Relaxed structures from a DFT study of atomic F adsorbed on N/Ti-terminated TiN(100)

They can include metastable forms and reference structures, such as a clean host or a free molecule. Learned potentials proposed many of the starting structures, and made any amorphous part.

A slab (FN48Ti48), relaxed in rev-vdW-DF2 with the first 48 atoms held:
97
Lattice="10.7848 0 0 -4.148 9.9552 0 0 0 22.5" pbc="T T F"
N 0.01 0 6
Ti 2.084 0.415 6
N 4.158 0.83 6
Ti 6.232 1.244 6
N 8.306 1.659 6
Ti -0.405 2.074 6
N 1.669 2.489 6
Ti 3.743 2.904 6
N 5.817 3.318 6
Ti 7.891 3.733 6
N -0.82 4.148 6
Ti 1.254 4.563 6
N 3.328 4.978 6
Ti 5.402 5.392 6
N 7.476 5.807 6
Ti -1.234 6.222 6
N 0.84 6.637 6
Ti 2.914 7.052 6
N 4.988 7.466 6
Ti 7.062 7.881 6
N -1.649 8.296 6
Ti 0.425 8.711 6
N 2.499 9.126 6
Ti 4.573 9.54 6
Ti 0.01 0 8.115
N 2.084 0.415 8.115
Ti 4.158 0.83 8.115
N 6.232 1.244 8.115
Ti 8.306 1.659 8.115
N -0.405 2.074 8.115
Ti 1.669 2.489 8.115
N 3.743 2.904 8.115
Ti 5.817 3.318 8.115
N 7.891 3.733 8.115
Ti -0.82 4.148 8.115
N 1.254 4.563 8.115
Ti 3.328 4.978 8.115
N 5.402 5.392 8.115
Ti 7.476 5.807 8.115
N -1.234 6.222 8.115
Ti 0.84 6.637 8.115
N 2.914 7.052 8.115
Ti 4.988 7.466 8.115
N 7.062 7.881 8.115
Ti -1.649 8.296 8.115
N 0.425 8.711 8.115
Ti 2.499 9.126 8.115
N 4.573 9.54 8.115
N 0.01 0 10.245
Ti 2.082 0.448 10.219
N 4.155 0.832 10.243
Ti 6.224 1.238 10.221
N 8.311 1.661 10.245
Ti -0.373 2.085 10.219
Ti 3.711 2.892 10.219
N 5.812 3.317 10.245
Ti 7.899 3.74 10.221
N -0.817 4.146 10.243
Ti 1.256 4.529 10.219
N 3.328 4.978 10.245
Ti 5.408 5.397 10.224
N 7.477 5.806 10.24
Ti -1.238 6.212 10.222
N 0.84 6.631 10.245
Ti 2.916 7.059 10.224
N 4.987 7.466 10.243
Ti 7.059 7.874 10.224
N -1.65 8.302 10.245
Ti 0.428 8.72 10.221
N 2.498 9.126 10.24
Ti 4.567 9.536 10.224
N 1.669 2.489 10.279
Ti 0.012 0.003 12.236
Ti 4.154 0.832 12.237
Ti 8.299 1.656 12.23
Ti 5.824 3.321 12.23
Ti -0.818 4.146 12.237
Ti 3.327 4.974 12.236
Ti 7.478 5.806 12.237
Ti 0.839 6.644 12.23
Ti 4.987 7.467 12.239
Ti -1.65 8.288 12.23
Ti 2.497 9.127 12.237
N 2.085 0.401 12.353
N 6.232 1.246 12.383
N -0.418 2.07 12.353
N 3.756 2.908 12.353
N 7.89 3.731 12.383
N 1.253 4.576 12.353
N 5.402 5.391 12.385
N -1.233 6.224 12.383
N 2.912 7.05 12.385
N 7.062 7.882 12.385
N 0.423 8.709 12.383
N 4.573 9.542 12.385
Ti 1.669 2.489 12.536
F 1.669 2.489 14.37

A slab (FN48Ti48), relaxed in rev-vdW-DF2 with the first 48 atoms held:
97
Lattice="10.7848 0 0 -4.148 9.9552 0 0 0 22.5" pbc="T T F"
N 0.01 0 6
Ti 2.084 0.415 6
N 4.158 0.83 6
Ti 6.232 1.244 6
N 8.306 1.659 6
Ti -0.405 2.074 6
N 1.669 2.489 6
Ti 3.743 2.904 6
N 5.817 3.318 6
Ti 7.891 3.733 6
N -0.82 4.148 6
Ti 1.254 4.563 6
N 3.328 4.978 6
Ti 5.402 5.392 6
N 7.476 5.807 6
Ti -1.234 6.222 6
N 0.84 6.637 6
Ti 2.914 7.052 6
N 4.988 7.466 6
Ti 7.062 7.881 6
N -1.649 8.296 6
Ti 0.425 8.711 6
N 2.499 9.126 6
Ti 4.573 9.54 6
Ti 0.01 0 8.115
N 2.084 0.415 8.115
Ti 4.158 0.83 8.115
N 6.232 1.244 8.115
Ti 8.306 1.659 8.115
N -0.405 2.074 8.115
Ti 1.669 2.489 8.115
N 3.743 2.904 8.115
Ti 5.817 3.318 8.115
N 7.891 3.733 8.115
Ti -0.82 4.148 8.115
N 1.254 4.563 8.115
Ti 3.328 4.978 8.115
N 5.402 5.392 8.115
Ti 7.476 5.807 8.115
N -1.234 6.222 8.115
Ti 0.84 6.637 8.115
N 2.914 7.052 8.115
Ti 4.988 7.466 8.115
N 7.062 7.881 8.115
Ti -1.649 8.296 8.115
N 0.425 8.711 8.115
Ti 2.499 9.126 8.115
N 4.573 9.54 8.115
N 0.016 0.001 10.245
Ti 2.116 0.426 10.219
Ti 6.2 1.234 10.22
N 8.301 1.657 10.245
Ti -0.397 2.08 10.222
N 1.672 2.487 10.243
Ti 3.745 2.87 10.219
N 5.818 3.319 10.245
Ti 7.897 3.737 10.224
N -0.818 4.147 10.241
Ti 1.252 4.553 10.222
N 3.329 4.972 10.245
Ti 5.405 5.399 10.224
N 7.477 5.807 10.243
Ti -1.236 6.215 10.224
N 0.839 6.642 10.245
Ti 2.917 7.06 10.221
N 4.987 7.467 10.24
Ti 7.056 7.877 10.224
N -1.649 8.296 10.245
Ti 0.423 8.745 10.22
N 2.496 9.127 10.242
Ti 4.565 9.534 10.221
N 4.158 0.83 10.278
Ti 8.312 1.662 12.231
Ti 1.673 2.486 12.237
Ti 5.815 3.315 12.236
Ti -0.817 4.147 12.237
Ti 3.329 4.985 12.231
Ti 7.477 5.807 12.239
Ti 0.84 6.63 12.231
Ti 4.986 7.467 12.237
Ti -1.647 8.3 12.236
Ti 2.496 9.127 12.237
Ti -4.145 9.952 12.231
N 2.071 0.41 12.353
N 6.245 1.248 12.353
N -0.405 2.071 12.383
N 3.743 2.917 12.353
N 7.891 3.732 12.385
N 1.256 4.564 12.384
N 5.402 5.391 12.385
N -1.233 6.223 12.385
N 2.912 7.05 12.384
N 7.062 7.882 12.385
N 0.426 8.697 12.354
N 4.574 9.543 12.383
Ti 4.159 0.829 12.537
F 4.146 0.837 14.37
